Relaxed structures: BeY on amorphous Al2O3

The learned potential PET-MAD made the oxide and the electrode by melting and quenching. DFT then relaxed the atoms toward forces of 0.1 eV/Å.

A periodic stack of oxide and electrode (Al58Be30O87Y29), relaxed in r2SCAN:
204
Lattice="10.5 0 0 0 10.5 0 0 0 26.6135" pbc="T T T"
O 7.541 8.491 0.117
Al 9.86 3.382 0.4
O 1.734 6.271 0.491
O 6.689 6.057 0.716
Al 0.015 6.43 0.752
O 8.995 1.912 1.033
O 1.166 3.295 1.073
O 6.404 3.457 1.144
O 4.418 1.6 1.206
Al 7.189 1.809 1.271
O 3.857 4.505 1.251
O 2.275 9.549 1.341
O 9.768 4.959 1.44
Al 4.872 10.312 1.429
O 6.611 0.111 1.519
Al 9.823 0.393 1.552
O 5.396 8.413 1.619
Al 7.353 9.034 1.815
Al 4.823 3.172 1.95
Al 2.61 5.572 1.891
O 0.065 7.63 2.09
O 0.751 1.065 2.276
Al 1.647 8.326 2.433
Al 6.865 5.989 2.499
O 8.914 9.701 2.562
O 2.945 7.175 2.67
Al 2.31 0.322 2.811
Al 1.183 2.836 2.818
O 7.68 7.543 2.824
O 4.077 10.301 3.037
O 7.395 1.959 3.103
Al 4.587 7.668 3.111
O 7.716 4.638 3.226
Al 9.46 4.684 3.202
O 1.884 4.732 3.286
O 5.318 6.074 3.339
Al 9.329 7.853 3.439
O 2.597 1.984 3.515
O 5.19 3.422 3.647
O 10.224 3.227 3.826
O 1.492 9.484 3.771
O 9.66 6.144 4.086
Al 6.945 3.359 4.243
Al 7.957 0.872 4.402
Al 4.91 10.258 4.636
Al 4.778 4.852 4.744
O 4.747 8.479 4.679
O 6.594 10.435 4.825
O 9.696 0.595 4.913
Al 2.175 5.184 5.027
O 9.896 8.262 5.127
Al 0.371 9.745 5.156
Al 2.891 2.186 5.255
O 3.598 6.237 5.342
O 7.974 2.418 5.447
O 3.347 3.873 5.465
Al 9.984 2.333 5.556
O 6.316 4.598 5.568
O 3.793 0.698 5.688
Al 9.876 6.485 5.834
O 1.273 2.32 5.923
O 0.858 5.503 6.113
Al 4.401 7.594 6.17
O 1.369 9.967 6.544
O 8.579 5.98 6.909
Al 6.85 5.413 7.112
O 5.673 6.84 7.141
Al 3.02 10.403 7.208
O 3.909 8.814 7.345
Y 7.634 2.212 7.818
Y 1.228 3.716 7.784
Y 0.155 0.391 8.24
Y 6.212 8.656 8.662
Y 4.152 5.685 8.939
Be 2.913 1.301 9.246
Be 4.438 2.932 9.224
Y 9.063 5.43 9.246
Be 6.413 4.136 9.307
Be 9.007 8.682 9.544
Be 8.188 0.122 9.614
Be 9.919 2.619 9.944
Be 0.244 7.664 9.867
Y 2.785 8.971 9.917
Be 1.372 5.958 10.072
Be 6.693 6.205 10.322
Be 7.825 3.04 10.597
Be 1.146 0.921 10.66
Be 0.049 9.583 10.656
Y 5.723 1.028 10.895
Be 5.017 7.338 10.953
Y 1.978 3.484 11.148
Be 3.053 6.498 11.396
Be 3.08 0.932 11.647
Y 7.667 8.326 11.905
Y 9.209 0.924 12.126
Y 5.44 4.562 12.116
Be 1.419 10.302 12.514
Y 0.56 7.623 12.618
Y 9.116 4.394 12.906
Y 4.091 9.019 13.004
Be 7.072 2.363 13.07
Be 6.91 0.246 13.877
Y 4.454 1.813 14.231
Y 2.521 5.49 14.208
Be 1.791 9.464 14.587
Y 0.941 1.868 14.743
Be 8.447 2.139 14.692
Be 6.76 3.613 14.809
Be 9.729 6.409 14.952
Y 6.71 6.713 15.019
Y 9.299 9.424 15.237
Be 4.851 4.382 15.323
Be 5.614 9.581 15.315
Be 4.048 8.004 15.565
Be 8.568 4.272 15.721
Be 3.516 10.01 15.79
Be 0.218 4.729 15.892
Be 4.272 6.111 16.495
Be 1.249 10.271 16.617
Y 1.619 7.569 16.738
Y 6.801 1.097 16.771
Y 2.741 3.908 17.28
Y 9.024 6.379 17.64
Y 9.704 2.799 17.826
Y 6.212 4.329 17.81
Y 5.269 8.261 18.072
Y 3.254 0.539 18.233
Y 10.123 9.871 18.94
O 2.668 4.251 19.525
O 4.026 9.577 19.631
Al 1.964 2.636 19.969
O 6.22 7.384 20.034
Al 8.151 4.397 20.113
O 6.325 4.657 20.141
O 1.031 6.79 20.115
O 9.123 8.084 20.146
O 6.681 9.943 20.121
Al 7.223 1.26 20.291
Al 2.288 5.666 20.429
O 0.306 3.126 20.456
Al 7.465 8.443 20.593
O 8.201 2.724 20.745
O 0.42 0.461 20.767
Al 5.504 6.017 20.828
Al 5.082 10.137 20.875
O 3.761 6.559 21.004
Al 10.122 6.941 21.105
Al 9.692 1.771 21.249
O 9.315 5.337 21.261
O 5.466 1.305 21.389
O 8.486 0.443 21.68
O 2.684 1.654 21.823
Al 0.065 4.202 22.045
O 1.766 4.863 22.028
Al 1.581 0.301 22.062
Al 3.365 7.949 22.152
O 1.967 9.025 22.241
O 7.488 8.367 22.37
O 4.678 9.176 22.388
Al 4.263 2.001 22.525
O 5.947 5.926 22.597
O 10.104 2.627 22.752
O 4.353 3.79 22.948
O 10.44 7.317 22.893
Al 8.242 9.88 23.029
Al 2.999 5.052 23.258
Al 6.001 4.365 23.515
O 3.186 6.847 23.527
Al 6.682 7.27 23.514
O 0.746 0.127 23.643
O 7.262 3.148 23.628
Al 0.735 8.801 23.628
O 10.054 4.793 23.78
O 6.831 10.494 23.864
Al 5.216 9.814 24.042
O 4.505 1.034 24.067
Al 9.519 6.375 24.188
O 9.343 9.128 24.218
Al 9.28 3.226 24.26
O 7.813 6.391 24.432
Al 7.185 1.591 24.503
O 8.896 1.41 24.653
O 5.724 8.197 24.722
O 2.612 5.04 24.996
Al 0.013 0.836 25.138
O 1.876 8.497 25.162
O 5.659 4.603 25.256
Al 2.692 6.852 25.363
O 0.242 2.745 25.472
O 3.546 2.923 25.798
O 1.744 0.864 25.937
Al 4.603 1.497 25.904
O 8.548 3.947 25.906
O 9.921 7.109 25.858
Al 9.063 8.719 25.905
O 6.381 1.661 26.033
Al 4.051 4.709 26.053
Al 1.872 2.61 26.2
Al 2.469 9.816 26.234
O 4.265 10.148 26.224
O 4.231 6.65 26.255
Al 6.986 4.539 26.445
Al 5.854 7.512 26.495
O 9.986 10.124 26.542

A periodic stack of oxide and electrode (Al58Be30O87Y29), relaxed in r2SCAN:
204
Lattice="10.5 0 0 0 10.5 0 0 0 27.1088" pbc="T T T"
O 6.17 3.686 0.306
O 4.067 1.563 0.512
Al 5.828 1.948 0.479
O 9.045 5.086 0.472
Al 2.938 6.031 0.534
O 6.439 6.157 0.465
Al 0.394 0.781 0.664
Al 3.604 10.32 0.763
Al 2.777 2.712 0.919
O 1.778 10.093 0.852
Al 7.393 4.794 1.135
Al 5.78 7.766 1.14
Al 1.221 8.192 1.138
O 1.198 6.297 1.208
O 3.283 4.334 1.331
O 9.878 8.442 1.318
O 4.174 6.93 1.622
Al 10.216 5.562 1.716
O 4.957 9.579 1.651
O 6.236 1.498 2.16
O 10.3 1.454 2.201
O 2.401 2.354 2.601
O 6.747 7.866 2.596
O 8.075 10.062 2.572
Al 6.299 10.182 2.712
O 7.463 4.235 2.809
O 0.275 4.276 2.787
O 9.108 6.486 2.794
O 2.072 8.253 2.792
Al 8.715 8.35 2.984
Al 3.403 7.084 3.231
Al 0.762 2.577 3.297
Al 3.252 3.845 3.324
Al 9.242 0.661 3.424
Al 6.584 2.748 3.374
O 2.7 5.527 3.651
O 10.061 9.523 3.943
Al 8.268 5.455 4.003
O 4.89 3.171 4.068
O 7.975 1.867 4.175
Al 1.106 8.66 4.184
Al 0.944 5.222 4.311
Al 6.249 7.673 4.317
O 6.009 9.659 4.386
O 4.42 7.5 4.629
O 0.224 1.49 4.707
O 1.753 3.574 4.681
O 8.047 7.991 4.675
O 6.712 5.875 4.799
O 0.925 7.021 4.914
O 9.704 5.069 4.981
O 1.699 9.711 5.42
Al 4.739 2.67 5.875
Al 10.477 10.446 5.945
O 3.186 1.771 6.038
Al 7.866 2.009 5.988
Al 1.348 2.356 6.009
O 6.097 1.453 6.104
Al 5.904 10.152 6.066
O 7.875 3.763 6.369
Al 8.325 8 6.377
O 8.89 0.679 6.529
Al 6.655 5.24 6.526
Al 4.059 7.694 6.532
O 4.293 9.575 6.545
Al 2.794 0.068 6.625
O 5.182 4.14 6.745
Al 9.461 4.704 6.72
Al 0.764 7.367 6.674
O 9.976 8.685 6.677
O 0.241 3.406 6.88
O 8.187 6.319 7.008
O 7.064 9.121 7.027
O 1.122 0.797 7.131
O 2.387 7.669 7.214
O 0.186 5.952 7.544
Y 8.434 10.177 8.668
Y 0.986 4.116 8.793
Y 4.638 4.96 8.799
Y 5.907 8.05 8.993
Y 9.16 6.469 9.295
Y 1.091 0.329 9.393
Y 2.361 7.502 9.552
Y 8.114 3.304 10.349
Be 3.618 9.871 10.273
Y 3.511 2.261 10.467
Be 10.415 8.51 10.824
Be 0.662 2.502 10.943
Be 6.769 6.011 10.861
Be 2.286 5.075 11.063
Y 6.152 0.279 11.187
Be 7.668 8.092 11.289
Be 0.026 4.49 11.391
Be 0.563 6.511 11.565
Be 1.889 9.578 11.563
Be 8.73 5.529 11.793
Y 9.243 0.098 12.307
Be 3.42 0.272 12.259
Be 1.455 1.191 12.443
Y 4.717 8.021 12.418
Be 9.31 7.416 12.503
Be 10.073 2.783 12.637
Be 1.62 3.597 12.591
Y 4.747 4.572 12.635
Be 2.138 5.908 13.035
Be 7.221 6.201 12.969
Be 5.008 1.608 13.211
Be 3.083 2.279 13.428
Y 7.523 2.737 13.883
Y 1.04 8.532 13.879
Be 6.428 0.069 14.136
Y 9.918 5.097 14.289
Be 2.403 4.273 14.486
Be 6.54 5.363 14.926
Y 7.847 8.185 14.865
Y 3.636 10.377 14.902
Y 0.599 1.993 15.132
Be 8.608 0.357 15.303
Y 3.861 6.587 15.539
Y 4.628 3.087 15.87
Be 6.614 0.74 16.212
Be 7.677 4.17 16.304
Be 0.09 9.901 16.293
Be 1.617 4.329 16.508
Be 5.744 9.214 16.46
Be 8.291 2.053 16.652
Y 0.346 6.916 17.005
Be 4.812 0.568 17.334
Y 2.958 8.912 17.768
Y 6.725 6.439 17.862
Y 9.869 3.833 18.135
Y 8.363 9.983 18.063
Y 2.265 1.736 18.268
Y 6.323 2.668 18.619
Y 3.09 5.37 18.631
O 0.498 2.634 19.742
O 1.496 0.13 19.914
O 3.573 8.583 19.893
O 6.594 7.429 19.993
Al 10.36 0.932 20.117
Al 0.752 6.602 20.187
O 9.328 9.974 20.203
Al 6.091 4.813 20.566
O 1.953 5.261 20.603
Al 4.93 7.689 20.581
O 5.956 3.01 20.785
Al 2.271 9.332 20.824
O 4.533 5.849 20.905
O 9.607 7.116 20.964
Al 7.833 6.86 21.159
Al 0.61 3.185 21.456
O 1.615 7.784 21.5
Al 9.486 8.824 21.501
Al 3.247 4.709 21.735
O 10.021 1.67 21.828
O 2.323 3.079 21.918
O 5.165 8.92 21.893
O 7.073 5.528 22.063
O 7.073 0.714 22.154
O 7.9 8.382 22.206
O 10.349 4.439 22.347
Al 5.85 2.211 22.358
O 2.511 10.133 22.417
Al 6.687 9.551 22.615
Al 8.496 1.606 22.83
O 4.519 3.708 22.843
O 10.32 9.405 22.938
O 4.495 1.137 23.043
Al 2.166 7.198 23.09
O 7.319 2.961 23.2
Al 4.181 9.766 23.153
Al 3.201 2.353 23.285
O 2.972 5.656 23.261
Al 1.107 0.031 23.482
Al 7.228 4.675 23.622
Al 10.358 5.244 23.83
O 0.594 6.881 23.94
O 1.592 1.605 24.039
O 3.323 8.276 23.977
O 5.83 9.6 24.179
O 8.922 0.872 24.323
Al 4.047 4.755 24.395
O 8.69 5.128 24.549
Al 10.347 8.43 24.483
O 5.86 4.94 24.758
O 3.133 3.288 24.897
O 1.229 9.499 24.985
O 0.423 4.213 25.244
Al 1.494 2.806 25.339
O 9.144 8.179 25.612
Al 2.751 8.767 25.574
Al 8.39 1.207 25.915
Al 5.903 9.803 25.907
Al 9.299 4.273 26.021
O 3.87 5.548 26.134
O 4.104 9.737 26.23
O 6.607 0.908 26.355
O 8.652 2.788 26.444
Al 5.534 5.114 26.489
O 2.356 7.72 26.88
O 9.408 0.159 26.968
O 1.368 2.175 27.01
O 6.87 8.793 27.052
Al 8.762 8.947 27.088

A periodic stack of oxide and electrode (Al58Be30O87Y29), relaxed in r2SCAN:
204
Lattice="10.5 0 0 0 10.5 0 0 0 26.6255" pbc="T T T"
O 4.798 2.184 0.114
O 4.145 5.108 0.057
O 10.392 7.163 0.158
Al 5.991 8.416 0.253
O 6.007 10.125 0.356
O 6.968 3.891 0.472
Al 5.263 3.847 0.616
O 0.448 1.444 0.698
O 7.717 7.994 0.726
Al 0.764 3.202 0.777
Al 2.596 5.149 0.962
O 4.592 7.865 1.122
Al 5.793 1.072 1.196
O 0.577 9.389 1.276
Al 8.044 3.242 1.633
O 9.787 3.748 1.626
O 2.335 3.493 1.7
Al 0.482 7.661 1.897
O 7.429 1.55 1.986
O 1.806 6.386 1.958
Al 0.672 0.418 2.186
O 4.978 3.821 2.425
Al 7.823 7.618 2.452
O 4.675 1.198 2.576
O 9.382 6.763 2.598
O 2.237 0.882 2.797
Al 3.423 2.584 2.809
O 6.368 6.666 2.84
Al 4.696 7.439 2.782
Al 9.598 5.002 2.958
O 7.885 4.349 3.083
Al 8.075 0.425 3.231
O 9.838 0.468 3.342
Al 6.168 4.903 3.255
O 7.599 9.163 3.354
Al 3.649 10.484 3.357
O 3.869 6.098 3.573
O 1.009 7.911 3.722
O 4.242 8.859 3.745
Al 1.966 6.3 3.811
O 0.642 4.91 3.851
O 2.819 2.959 4.557
O 3.815 0.396 5.028
O 7.833 0.763 4.976
Al 1.141 3.636 5.013
O 5.974 5.025 5
O 10.244 2.49 5.098
Al 0.359 8.635 5.193
Al 7.546 9.112 5.226
Al 9.848 0.682 5.294
Al 4.219 5.768 5.451
O 2.429 6.07 5.494
Al 4.374 9.234 5.64
O 9.277 9.331 5.588
O 0.971 10.307 5.574
O 7.481 7.452 5.788
Al 3.583 1.901 5.859
Al 7.368 5.757 5.919
O 8.963 4.987 6.061
O 6.073 9.704 6.064
O 4.59 7.421 6.155
O 5.223 2.02 6.516
O 0.358 7.38 6.476
Al 6.902 1.094 6.639
Al 9.293 3.093 6.591
O 0.869 4.248 6.64
O 7.457 2.973 6.683
O 4.184 4.573 6.826
O 3.066 9.346 6.894
Al 5.769 3.713 7
Al 10.34 5.69 7.066
Al 1.726 0.031 7.234
O 2.579 1.662 7.291
Y 2.568 7.281 7.37
O 6.518 5.539 7.467
Y 6.073 7.807 7.907
Y 9.661 8.526 8.093
Y 1.404 3.411 8.655
Y 7.925 4.559 8.844
Y 4.749 1.572 8.945
Be 7.027 10.281 8.932
Y 4.578 5.011 9.296
Y 9.317 1.185 9.375
Be 10.24 5.983 9.441
Be 1.912 6.211 9.904
Be 3.905 7.532 10.054
Be 5.092 9.572 10.277
Y 1.927 9.594 10.394
Be 9.894 3.76 10.543
Be 6.652 0.47 10.938
Be 6.542 5.971 11.03
Be 0.168 7.407 11.031
Y 7.972 8.453 11.177
Be 0.515 5.333 11.351
Be 8.905 5.615 11.396
Be 0.555 2.253 11.492
Y 7.058 3.197 11.767
Be 2.18 6.861 11.88
Y 2.741 3.975 11.974
Y 4.351 1.169 12.481
Be 9.921 3.815 12.64
Be 5.268 5.217 12.637
Be 1.616 0.968 12.697
Y 4.657 8.034 12.76
Be 7.312 6.061 13.024
Be 6.634 10.384 13.049
Y 9.198 0.803 13.39
Y 1.21 8.973 13.599
Y 10.08 6.359 13.848
Be 5.061 3.673 14.137
Be 6.283 1.547 14.514
Be 5.871 5.792 14.649
Be 2.807 0.422 14.687
Y 1.201 2.687 14.688
Y 2.918 5.92 14.826
Y 7.17 8.464 14.925
Y 7.96 3.701 14.979
Be 5.038 10.45 15.263
Be 4.252 2.129 15.414
Be 3.407 8.885 15.48
Be 0.871 0.087 15.8
Be 7.653 0.605 15.978
Be 9.489 9.609 16.02
Be 5.17 4.519 16.174
Be 0.216 4.829 16.246
Y 8.136 6.046 16.878
Y 0.847 7.736 17.142
Y 4.797 7.147 17.274
Y 3.075 0.275 17.39
Y 9.804 1.847 17.439
Y 2.687 3.923 17.514
Y 6.087 2.342 17.664
Y 7.718 9.183 18.328
Al 8.558 4.223 19.122
O 9.358 2.689 19.514
O 4.161 7.47 19.451
O 1.396 7.726 19.511
O 2.335 4.775 19.613
O 5.922 9.792 19.701
Al 2.69 6.505 19.779
O 5.973 2.2 19.907
Al 9.143 6.626 20.155
O 3.018 10.033 20.277
O 1.272 2.125 20.419
O 8.543 8.299 20.403
Al 4.571 8.902 20.396
Al 1.417 9.156 20.495
Al 6.523 0.694 20.624
O 8.067 5.213 20.623
O 0.1 10.337 20.553
Al 10.032 1.647 20.751
O 8.259 0.624 20.899
O 3.619 2.548 20.906
Al 2.16 3.604 20.881
Al 2.621 1.107 21.062
Al 5.248 3.164 21.28
Al 9.11 9.648 21.306
O 5.263 4.949 21.363
O 2.795 6.419 21.632
O 10.128 6.495 21.786
Al 7.039 4.95 22.043
O 6.982 3.083 22.122
O 4.753 8.315 22.067
O 5.676 0.435 22.173
O 1.315 8.664 22.219
Al 4.587 6.394 22.313
Al 1.28 6.91 22.413
O 10.026 2.3 22.461
O 1.937 0.734 22.65
O 1.952 3.701 22.669
O 6.437 6.422 22.896
O 9.464 9.772 23.025
Al 8.465 2.822 23.094
O 4.805 2.998 23.18
O 8.507 4.609 23.337
Al 9.511 6.028 23.431
Al 0.765 9.981 23.416
Al 5.885 1.643 23.496
Al 1.201 2.173 23.542
Al 5.106 9.538 23.464
Al 3.397 3.861 23.765
O 3.956 5.591 23.928
O 7.646 1.47 24.039
O 0.701 6.223 24.003
O 6.865 9.174 24.01
Al 6.956 7.398 24.214
Al 8.305 10.297 24.298
O 4.806 0.585 24.453
O 0.387 0.969 24.585
O 8.664 7.147 24.602
O 4.103 8.481 24.593
O 2.648 2.593 24.817
O 1.096 9.064 24.92
Al 4.234 6.557 25.453
Al 3.667 1.313 25.598
O 5.95 7.088 25.613
Al 2.719 8.864 25.582
Al 1.002 6.309 25.729
O 9.186 9.798 25.772
O 2.572 7.075 26.01
Al 0.537 10.494 26.108
O 2.641 0.021 26.235
Al 9.044 8.073 26.153
O 1.242 4.694 26.439

A periodic stack of oxide and electrode (Al58Be30O87Y29), relaxed in r2SCAN:
204
Lattice="10.5 0 0 0 10.5 0 0 0 26.946" pbc="T T T"
Al 3.743 1.541 0.011
O 5.689 7.74 0.258
O 5.084 0.297 0.351
Al 2.114 5.845 0.407
Al 4.507 9.115 0.458
Al 6.815 0.422 0.606
Al 9.322 5.77 0.561
O 9.948 1.271 0.718
Al 6.157 3.49 0.671
O 8.805 4.045 0.739
O 7.209 2.109 0.845
O 2.537 7.446 0.978
O 1.399 9.691 1.08
O 0.447 5.635 1.19
O 9.488 9.063 1.249
Al 1.296 1.012 1.29
O 8.157 6.84 1.258
Al 6.42 6.641 1.481
O 5.728 5.003 1.637
Al 9.027 2.484 1.713
O 3.022 1.589 1.831
O 2.623 4.816 1.877
O 6.937 9.916 2.098
O 4.158 9.185 2.194
Al 8.125 8.5 2.273
Al 1.021 4.596 2.62
Al 4.191 5.04 2.603
Al 3.012 7.907 2.604
Al 0.258 9.304 2.554
O 0.269 3.013 2.651
O 0.595 0.475 2.945
O 6.649 7.566 2.957
O 8.235 2.199 3.229
O 4.159 6.689 3.245
Al 5.455 9.881 3.196
Al 3.696 2.008 3.406
O 5.278 1.129 3.526
O 1.525 8.301 3.5
O 4.349 3.7 3.709
O 9.236 8.76 3.656
Al 0.682 1.817 4.012
Al 6.888 1.734 4.175
O 1.068 4.994 4.375
Al 5.694 7.348 4.417
O 2.395 1.845 4.588
O 5.173 9.025 4.715
Al 1.314 7.947 5.228
O 7.376 0.454 5.285
O 6.428 3.011 5.301
Al 5.129 4.188 5.319
O 5.684 5.838 5.263
Al 8.84 8.282 5.316
O 10.441 1.421 5.519
O 10.211 7.141 5.487
Al 10.196 5.354 5.598
O 7.221 7.709 5.667
O 8.694 4.652 5.774
Al 2.283 5.164 5.802
O 2.576 6.882 5.785
Al 8.917 0.83 6.11
O 3.664 4.237 6.289
O 1.396 9.237 6.423
O 9.138 9.575 6.525
Al 7.612 3.569 6.555
Y 1.96 1.016 6.812
Y 6.167 9.588 6.787
O 0.863 5.01 6.912
Al 6.479 6.403 6.968
O 8.361 2.109 7.244
O 6.366 4.56 7.341
Al 0.023 9.197 7.698
Y 3.034 7.865 7.82
Al 1.224 3.638 8.181
O 0.269 0.408 8.284
Y 4.457 4.296 8.489
Be 4.186 10.014 8.984
Y 0.174 6.141 9.176
Y 9.292 1.916 9.256
Be 4.147 1.595 9.416
Y 5.65 7.423 9.843
Y 8.45 8.534 9.924
Be 6.104 0.04 10.007
Be 2.904 6.215 10.205
Y 1.316 10.266 10.332
Be 8.102 5.701 10.589
Y 2.213 3.253 10.794
Be 3.318 8.432 10.754
Be 4.024 0.242 10.994
Be 1.457 7.539 11.304
Y 5.651 2.74 11.675
Be 9.993 6.564 11.671
Be 1.362 5.579 11.914
Be 10.215 8.662 12.141
Y 8.101 0.324 12.345
Be 0.254 1.46 12.334
Y 9.438 3.899 12.642
Be 2.32 8.993 12.615
Y 3.936 6.05 12.855
Y 7.782 7.22 13.017
Y 5.189 9.218 12.957
Be 0.605 10.084 13.43
Y 2.779 1.396 13.468
Be 1.791 4.221 13.616
Y 0.781 7.061 14.232
Be 9.787 1.143 14.267
Be 9.464 9.37 14.596
Be 0.556 2.726 14.799
Be 3.775 3.662 14.796
Y 6.575 4.787 14.998
Be 7.272 9.402 15.028
Be 8.651 2.643 15.231
Y 5.876 1.311 15.403
Be 5.963 7.662 15.373
Be 0.75 0.379 15.472
Y 3.116 9.432 15.553
Be 8.374 7.652 15.699
Be 1.924 3.974 15.855
Be 8.739 0.398 16.066
Be 2.519 1.827 16.176
Y 9.698 5.161 16.409
Y 3.515 6.473 16.592
Be 5.661 9.145 16.909
Be 7.677 3.21 17.097
Be 7.821 9.188 17.059
Y 0.093 8.804 17.334
Y 0.097 2.116 17.521
Y 4.306 3.399 17.668
Y 6.796 6.588 18.099
O 8.926 6.048 18.646
Y 7.082 0.717 18.69
Y 3.474 0.052 18.805
Al 9.662 4.434 19.258
O 0.368 8.324 19.551
O 3.325 3.773 19.707
Al 9.693 7.051 19.849
O 0.284 2.767 19.858
Al 4.558 5.082 20.149
O 0.205 5.628 20.29
O 6.6 6.109 20.373
O 8.574 0.755 20.514
O 2.332 1.097 20.487
Al 2.041 2.84 20.464
O 8.485 3.853 20.629
Al 9.37 2.298 20.834
O 8.494 8.007 20.796
O 3.412 6.189 21.074
Al 1.075 8.739 21.098
O 2.766 9.208 21.17
Al 1.68 5.674 21.278
Al 7.194 4.788 21.396
Al 8.701 9.713 21.394
O 5.588 4.041 21.512
Al 6.985 7.378 21.596
Al 5.689 9.909 21.581
O 5.364 8.089 21.681
O 1.665 3.983 21.841
Al 3.633 7.785 21.953
O 10.375 9.677 21.983
Al 2.909 0.537 22.091
O 1.304 7.243 22.067
O 3.499 2.283 22.432
O 7.301 9.45 22.527
O 9.693 2.396 22.551
O 7.679 6.057 22.694
Al 5.212 2.804 22.789
O 4.432 10.381 22.781
O 6.753 2.093 23.248
Al 2.766 3.795 23.312
O 1.667 0.207 23.553
O 10.221 5.346 23.582
Al 8.397 1.821 23.664
Al 10.431 3.6 23.659
O 2.419 5.575 23.659
O 3.438 8.073 23.724
Al 0.932 6.678 23.811
Al 0.037 9.694 23.842
O 10.092 7.882 23.902
O 8.936 0.155 24.02
O 4.421 3.789 24.073
Al 8.828 6.566 24.106
O 1.472 2.97 24.283
Al 7.5 9.571 24.47
Al 4.082 9.768 24.463
O 9.068 3.027 24.812
Al 3.308 6.61 24.837
O 7.687 7.789 24.804
Al 2.038 1.38 24.887
O 5.093 6.278 24.929
O 5.748 9.283 24.902
O 3.746 0.974 25.117
Al 6.067 7.601 25.429
Al 4.801 4.507 25.616
O 1.581 7.093 25.57
O 0.355 9.68 25.676
O 8.965 5.702 25.763
Al 8.302 4.071 25.947
O 6.582 4.298 26.074
O 3.366 9.067 26.071
O 3.288 5.308 26.193
O 7.873 10.244 26.292
O 1.916 1.556 26.631
Al 1.693 8.666 26.585
O 4.6 3.095 26.925
Al 9.596 10.22 26.851
